Relaxed structures: Y2Ni6B

The outermost plane of Y on both faces of a (111) film of Y2Ni6B was replaced by La, Dy or Er. The film has 18 atoms in its cell. They relaxed, at the in-plane lattice that an earlier step gave it.

A (111) film of Y2Ni6B, about 9 Å thick (on the ordered crystal's own axes), relaxed in PBEsol:
18
Lattice="5.4616 0 0 -2.7308 4.7299 0 0 0 19.7907" pbc="T T F"
Y 0 0 6.291
Ni -1.285 2.412 6.694
Ni 1.285 2.412 6.694
Ni 0 4.637 6.694
B 2.731 1.577 7.735
Ni 1.243 0.718 8.779
Ni 4.218 0.718 8.779
Ni 2.731 3.294 8.779
Y 0 3.153 8.881
Y 2.731 1.577 10.909
Ni 0 1.436 11.012
Ni -1.488 4.012 11.012
Ni 1.487 4.012 11.012
B 0 3.153 12.055
Ni 2.731 0.093 13.097
Ni 1.446 2.318 13.097
Ni 4.015 2.318 13.097
Y 0 0 13.5

A (111) film of Y2Ni6B, about 9 Å thick (on the ordered crystal's own axes), with La for the outermost Y, relaxed in PBEsol:
18
Lattice="5.4616 0 0 -2.7308 4.7299 0 0 0 20.2085" pbc="T T F"
La 0 0 6.278
Ni -1.295 2.406 6.891
Ni 1.295 2.406 6.891
Ni 0 4.648 6.891
B 2.731 1.577 7.965
Ni 1.239 0.716 8.989
Ni 4.222 0.716 8.989
Ni 2.731 3.299 8.989
Y 0 3.153 9.101
Y 2.731 1.577 11.108
Ni 0 1.431 11.219
Ni -1.491 4.014 11.219
Ni 1.491 4.014 11.219
B 0 3.153 12.243
Ni 2.731 0.082 13.318
Ni 1.436 2.324 13.318
Ni 4.025 2.324 13.318
La 0 0 13.93

A (111) film of Y2Ni6B, about 9 Å thick (on the ordered crystal's own axes), with Dy for the outermost Y, spin-polarized, relaxed in PBEsol:
18
Lattice="5.4616 0 0 -2.7308 4.7299 0 0 0 20.2085" pbc="T T F"
Dy 0 0 6.464
Ni -1.274 2.418 6.928
Ni 1.274 2.418 6.928
Ni 0 4.624 6.928
B 2.731 1.577 7.951
Ni 1.237 0.714 8.98
Ni 4.224 0.714 8.98
Ni 2.731 3.301 8.98
Y 0 3.153 9.119
Y 2.731 1.577 11.089
Ni 0 1.429 11.228
Ni -1.493 4.015 11.228
Ni 1.493 4.015 11.228
B 0 3.153 12.257
Ni 2.731 0.105 13.281
Ni 1.457 2.312 13.281
Ni 4.005 2.312 13.281
Dy 0 0 13.744

A (111) film of Y2Ni6B, about 9 Å thick (on the ordered crystal's own axes), with Er for the outermost Y, spin-polarized, relaxed in PBEsol:
18
Lattice="5.4616 0 0 -2.7308 4.7299 0 0 0 20.2085" pbc="T T F"
Er 0 0 6.443
Ni -1.269 2.421 6.949
Ni 1.269 2.421 6.949
Ni 0 4.618 6.949
B 2.731 1.577 7.959
Ni 1.232 0.711 8.972
Ni 4.23 0.711 8.972
Ni 2.731 3.308 8.972
Y 0 3.153 9.139
Y 2.731 1.577 11.069
Ni 0 1.422 11.236
Ni -1.499 4.019 11.236
Ni 1.499 4.019 11.236
B 0 3.153 12.249
Ni 2.731 0.112 13.26
Ni 1.462 2.309 13.26
Ni 3.999 2.309 13.26
Er 0 0 13.766
